Relaxed crystal structures

Sr2PbV2O8 (R3m), relaxed in r2SCAN:
{"group": "R3m", "cell": {"a": 5.637, "c": 20.158}, "sites": [["Sr", "3a", 0, 0, 0], ["Sr", "3a", 0, 0, 0.2007], ["Pb", "3a", 0, 0, 0.4033], ["V", "3a", 0, 0, 0.6061], ["V", "3a", 0, 0, 0.7954], ["O", "3a", 0, 0, 0.5219], ["O", "3a", 0, 0, 0.8792], ["O", "9b", 0.1656, 0.8344, 0.7669], ["O", "9b", 0.1681, 0.8319, 0.301]]}

Cs2LiVO4 (F-43m), relaxed in r2SCAN:
{"group": "F-43m", "cell": {"a": 8.358}, "sites": [["V", "4a", 0, 0, 0], ["Li", "4c", 0.25, 0.25, 0.25], ["Cs", "4b", 0.5, 0.5, 0.5], ["Cs", "4d", 0.75, 0.75, 0.75], ["O", "16e", 0.1181, 0.1181, 0.1181]]}
